Relaxed structures: amorphous Co81Y19

A learned potential made each cell by melting and quenching, and DFT then relaxed it at 0 K.

A cell of the glass, with its volume free (Co81Y19), relaxed in r2SCAN:
100
Lattice="11.2673 0 0 0 11.2673 0 0 0 11.2673" pbc="T T T"
Co 8.925 1.934 0.175
Co 7.301 8.085 0.296
Co 9.931 4.312 0.366
Co 1.562 7.659 0.368
Co 3.551 9.265 0.386
Co 5.837 10.042 0.401
Co 6.62 1.258 0.564
Co 3.607 6.757 0.586
Co 0.243 2.3 0.826
Co 3.631 4.52 0.902
Co 4.313 0.481 0.995
Co 2.566 2.388 1.062
Co 9.446 8.036 1.108
Y 8.733 10.628 1.103
Y 5.999 5.691 1.301
Co 5.134 2.765 1.476
Y 1.353 10.689 1.465
Co 7.543 3.243 1.63
Co 5.149 8.439 1.94
Y 0.917 4.966 2.052
Co 0.192 7.889 2.16
Co 9.797 2.858 2.281
Co 6.067 10.849 2.538
Co 7.385 8.474 2.62
Y 8.964 5.771 2.805
Co 3.674 1.489 2.946
Co 7.643 1.322 2.958
Co 3.723 10.289 2.951
Co 3.381 3.982 3.116
Y 2.9 7.481 3.198
Co 1.474 2.404 3.312
Co 9.721 8.91 3.379
Co 6.172 6.835 3.787
Y 10.513 0.609 3.948
Co 0.745 9.288 4.02
Co 7.844 10.272 4.023
Y 5.914 3.351 4.078
Co 10.902 3.609 4.176
Co 2.18 0.305 4.335
Co 8.622 3.389 4.337
Co 5.498 8.98 4.318
Co 10.948 7.074 4.435
Co 4.393 5.593 4.587
Co 8.302 7.773 4.959
Y 5.023 0.262 5.12
Co 3.233 2.62 5.174
Co 7.277 5.453 5.247
Co 2.988 9.466 5.246
Co 9.624 5.34 5.518
Y 1.544 4.976 5.576
Co 1.076 1.903 5.768
Co 9.743 9.691 5.824
Y 8.021 1.124 5.917
Co 3.596 7.258 6.028
Co 5.992 7.381 6.048
Co 0.965 10.429 6.012
Co 1.133 7.929 6.095
Co 7.296 9.555 6.214
Co 10.213 2.959 6.267
Co 10.123 7.435 6.645
Co 8.052 3.811 6.841
Co 4.767 9.322 6.778
Co 10.637 0.526 6.97
Co 4.596 2.296 6.967
Y 5.258 4.849 7.225
Co 7.887 6.479 7.28
Y 2.752 0.41 7.704
Co 2.634 3.482 7.724
Co 2.518 8.769 7.692
Co 6.119 11.015 7.813
Co 6.597 2.119 7.95
Co 2.537 6.173 7.856
Co 0.042 9.398 7.86
Co 8.697 10.61 7.905
Co 0.502 2.547 8.005
Co 6.589 8.491 8.149
Co 4.611 7.374 8.175
Co 9.252 2.134 8.295
Y 10.331 5.148 8.271
Co 0.754 7.472 9.02
Co 4.367 9.648 9.227
Y 9.178 8.178 9.303
Co 6.786 6.462 9.452
Co 7.733 0.845 9.641
Y 10.834 0.222 9.774
Co 3.003 7.594 9.777
Co 1.806 9.576 9.849
Co 7.071 9.929 9.775
Co 5.392 0.344 9.944
Co 4.54 5.666 9.943
Y 4.345 2.772 9.971
Co 10.642 2.967 9.993
Y 7.542 3.823 9.966
Co 1.619 2.048 10.072
Y 1.705 4.852 10.182
Co 2.911 0.247 10.5
Co 5.29 7.939 10.534
Co 11.111 8.966 10.965
Co 8.548 6.126 11.216
Co 10.856 6.503 11.19

A cell of the glass, with its volume free (Co81Y19), relaxed in r2SCAN:
100
Lattice="11.3076 0 0 0 11.3076 0 0 0 11.3076" pbc="T T T"
Co 7.674 0.274 0.02
Co 10.601 4.513 0.242
Co 5.594 8.219 0.253
Co 8.902 9.489 0.349
Co 9.109 2.56 0.433
Co 3.327 3.344 0.638
Co 4.91 10.914 0.793
Co 8.262 4.996 0.907
Co 7.693 7.39 0.87
Co 1.648 8.354 0.914
Y 0.852 1.885 1.287
Co 1.284 4.989 1.449
Co 6.813 9.814 1.551
Co 11.232 9.906 1.652
Co 2.447 10.667 1.753
Co 3.923 1.471 1.915
Co 3.96 8.465 1.886
Co 7.513 2.979 2.013
Y 5.53 5.572 2.039
Y 10.542 7.067 1.953
Co 6.428 0.736 2.216
Y 9.286 0.512 2.251
Co 2.512 6.722 2.488
Co 8.699 8.868 2.6
Co 5.487 2.715 3.014
Y 9.877 3.88 2.964
Co 7.986 6.386 2.953
Co 6.397 8.173 3.209
Co 0.782 11.253 3.463
Y 3.078 3.939 3.66
Co 0.862 5.453 3.717
Co 2.695 1.218 3.82
Y 4.664 10.517 3.762
Co 7.453 10.399 3.884
Co 4.297 7.358 4.047
Co 10.24 9.932 3.966
Co 6.981 4.171 4.089
Co 7.498 1.561 4.196
Y 1.409 8.641 4.183
Co 8.83 5.389 4.809
Co 6.491 6.401 4.819
Co 9.328 0.457 5.173
Co 2.439 6.298 5.172
Y 0.186 2.294 5.416
Y 8.707 8.156 5.419
Co 2.288 11.07 5.452
Co 8.638 3.182 5.697
Co 5.893 8.611 5.769
Co 3.584 8.595 5.913
Y 5.756 2.586 5.971
Co 0.037 10.772 5.974
Co 7.12 10.997 6.019
Co 2.848 2.149 6.079
Y 11.002 5.626 6.426
Co 2.241 4.386 6.502
Co 7.495 5.055 6.713
Y 4.623 5.747 6.77
Co 11.175 8.661 6.922
Y 4.475 11.15 7.035
Co 8.263 1.401 7.1
Co 9.347 10.443 7.13
Co 2.028 7.29 7.207
Co 1.965 9.611 7.26
Co 7.039 7.278 7.439
Co 1.545 0.76 7.474
Co 7.141 9.586 7.819
Co 9.651 3.327 7.888
Co 10.476 1.015 8.113
Co 0.838 3.145 8.102
Co 7.262 3.323 8.284
Co 9.293 8.3 8.327
Co 8.868 5.941 8.355
Co 6.662 0.65 8.65
Co 1.789 5.471 8.616
Y 4.556 8.442 8.685
Co 0.051 10.214 8.728
Co 11.228 7.23 8.784
Y 3.55 2.82 8.869
Co 2.615 10.774 9.168
Co 10.897 4.936 9.267
Co 8.811 10.457 9.397
Co 8.606 1.646 9.551
Co 1.723 8.434 9.593
Co 1.1 1.189 9.733
Co 4.676 0.163 9.795
Y 6.513 5.69 9.865
Co 7.638 8.201 9.901
Co 10.701 2.645 10.012
Co 8.736 4.095 10.01
Co 6.37 10.055 10.231
Co 1.475 3.879 10.552
Co 9.428 6.612 10.572
Co 10.802 8.807 10.605
Co 10.321 0.226 10.775
Co 0.61 6.449 10.868
Y 3.273 6.263 10.968
Co 1.172 10.457 11.023
Co 3.007 0.979 11.128
Y 6.026 2.472 11.135
Co 3.429 9.503 11.066

A cell of the glass, with its volume free (Co81Y19), relaxed in r2SCAN:
100
Lattice="11.3038 0 0 0 11.3038 0 0 0 11.3038" pbc="T T T"
Co 0.353 0.149 0.045
Co 9.923 7.95 0.076
Co 10.597 2.157 0.154
Co 5.832 6.886 0.164
Co 4.274 4.939 0.279
Co 1.928 5.454 0.482
Y 2.64 2.483 0.604
Co 9.282 4.1 0.642
Co 7.835 2.055 0.721
Co 10.87 5.917 0.809
Co 1.095 7.731 0.879
Co 2.007 10.002 0.865
Co 5.675 0.959 1.078
Co 8.205 6.257 1.314
Co 5.515 3.162 1.357
Co 0.411 3.866 1.401
Co 10.965 9.672 1.387
Co 3.851 8.811 1.503
Co 8.149 8.731 1.584
Co 3.619 0.044 1.762
Co 9.851 0.539 1.781
Co 3.548 6.648 1.949
Co 5.902 5.456 2.043
Co 7.318 10.782 2.202
Co 7.69 3.854 2.373
Co 10.363 7.539 2.377
Co 5.962 7.775 2.426
Co 9.938 2.753 2.46
Co 3.366 4.426 2.546
Co 1.068 6.037 2.646
Co 9.856 5.185 2.84
Y 1.013 0.735 2.875
Co 5.124 10.073 2.929
Co 8.009 1.487 2.982
Co 3.633 2.205 3.305
Co 5.706 1.015 3.407
Co 8.258 7.277 3.474
Y 1.779 8.768 3.496
Co 5.547 3.601 3.606
Y 9.664 9.909 3.768
Co 4.807 5.913 4.008
Y 0.978 3.67 4.091
Co 6.901 9.31 4.116
Co 3.524 0.083 4.28
Co 7.643 5.155 4.274
Co 2.557 6.158 4.425
Co 9.866 1.39 4.514
Co 4.477 8.389 4.475
Co 9.414 3.651 4.616
Co 7.318 2.707 4.841
Co 7.447 0.281 5.041
Co 3.693 3.971 5.029
Co 6.507 7.084 4.971
Co 5.069 1.829 5.434
Y 10.306 6.503 5.361
Co 5.372 10.574 5.491
Co 0.44 0.486 5.662
Co 2.566 1.732 5.676
Co 5.956 4.528 5.784
Co 8.297 8.79 5.885
Co 1.526 7.441 6.154
Co 2.036 4.906 6.341
Co 11.218 9.227 6.311
Co 9.525 10.791 6.263
Co 8.846 1.789 6.541
Co 6.08 8.681 6.641
Y 2.722 10.023 6.575
Co 8.362 4.268 6.694
Co 7.437 6.416 6.93
Y 4.265 6.563 6.889
Co 6.622 2.302 7.122
Y 11.269 3.173 7.139
Co 4.166 3.192 7.153
Co 4.478 0.765 7.509
Co 0.663 6.042 7.803
Y 7.2 10.964 7.88
Co 2.331 1.713 7.971
Co 6.092 4.33 8.04
Co 9.81 5.367 8.253
Co 0.941 8.44 8.261
Co 4.852 9.728 8.292
Y 9.415 8.139 8.396
Y 11.085 11.301 8.409
Co 6.083 7.78 8.921
Y 2.545 4.405 9.136
Co 7.413 5.839 9.152
Y 8.669 2.953 9.342
Co 5.118 5.593 9.608
Co 0.869 2.094 9.719
Y 5.395 2.291 9.838
Y 2.858 11.09 9.863
Co 0.324 6.706 9.988
Y 3.149 7.676 10.199
Co 11.241 4.308 10.277
Co 9.244 5.871 10.419
Co 0.396 9.201 10.396
Co 7.72 7.838 10.622
Y 8.856 10.732 10.982
Co 6.943 4.575 11.247
Y 5.721 9.784 11.173

A cell of the glass, with its volume free (Co81Y19), relaxed in r2SCAN:
100
Lattice="11.2805 0 0 0 11.2805 0 0 0 11.2805" pbc="T T T"
Co 2.478 3.327 0.142
Y 9.109 4.095 0.443
Co 0.016 0.135 0.518
Co 8.348 10.507 0.511
Y 6.751 1.976 0.575
Co 0.235 2.462 0.72
Co 4.572 4.589 0.734
Co 6.008 10.212 0.691
Co 9.212 8.249 0.882
Co 0.728 4.833 1.001
Co 2.329 1.014 1.346
Co 3.788 9.961 1.432
Co 7.784 6.499 1.468
Y 4.833 7.21 1.534
Co 9.474 1.366 1.587
Co 10.286 6.136 1.573
Co 4.26 2.684 1.739
Y 1.217 7.881 1.692
Co 2.666 5.315 2.13
Co 4.897 0.475 2.194
Co 6.655 4.446 2.254
Co 1.976 3.132 2.473
Co 0.387 1.21 2.619
Co 10.818 3.458 2.848
Y 10.091 10.155 2.816
Y 7.039 9.09 2.931
Co 7.678 0.571 2.969
Co 8.482 2.828 3.133
Co 9.365 7.437 3.197
Co 8.909 5.062 3.294
Co 6.141 2.346 3.437
Co 11.199 5.769 3.638
Co 3.606 1.825 3.748
Co 7.005 6.349 3.75
Y 2.097 10.59 3.859
Co 2.157 6.63 4.089
Y 4.554 4.507 4.181
Co 10.122 1.191 4.353
Co 1.273 2.156 4.479
Co 1.623 4.416 4.491
Co 11.254 8.07 4.456
Y 5.39 11.196 4.907
Co 7.813 1.85 5.127
Co 7.316 4.277 5.092
Y 4.319 8.033 5.055
Co 8.328 10.835 5.099
Co 8.824 8.619 5.195
Co 9.182 6.344 5.369
Co 10.782 10.279 5.628
Y 10.233 3.679 5.725
Co 3.155 1.451 5.884
Co 5.658 2.397 5.931
Co 0.509 6.185 5.916
Co 6.704 6.754 5.974
Co 1.629 8.409 6.09
Co 0.699 0.899 6.244
Co 6.808 9.13 6.389
Co 1.756 3.231 6.595
Co 2.711 10.439 6.608
Co 9.618 0.958 6.735
Co 10.529 8.195 6.757
Y 3.13 5.586 6.967
Co 7.213 0.585 7.05
Co 5.851 4.346 7.248
Co 7.956 2.872 7.303
Co 7.983 5.277 7.3
Co 4.819 9.558 7.391
Co 8.868 10.04 7.386
Co 4.647 0.572 7.578
Co 4.068 2.889 7.601
Co 10.077 6.088 7.613
Co 8.358 7.733 7.604
Co 2.267 1.197 8.035
Co 1.043 7.214 8.018
Co 0.07 2.286 8.127
Co 0.652 4.781 8.101
Co 3.075 8.274 8.105
Y 0.281 10.262 8.415
Co 6.163 2.135 8.608
Co 9.645 4.11 8.761
Y 5.7 6.957 8.755
Co 3.035 10.473 8.945
Co 2.327 3.355 9.05
Co 7.297 4.085 9.332
Y 6.578 10.325 9.29
Co 4.816 4.011 9.638
Co 8.144 6.411 9.611
Y 9.289 1.243 9.672
Co 8.94 8.926 9.666
Co 1.633 8.48 9.997
Co 1.184 1.369 10.131
Co 0.296 3.748 10.132
Y 10.718 6.669 10.196
Y 2.694 5.911 10.33
Y 4.037 1.179 10.43
Co 3.977 8.983 10.497
Co 10.843 9.384 11.008
Co 7.12 8.138 11.11
Co 6.497 5.371 11.164
Co 2.028 10.335 11.248
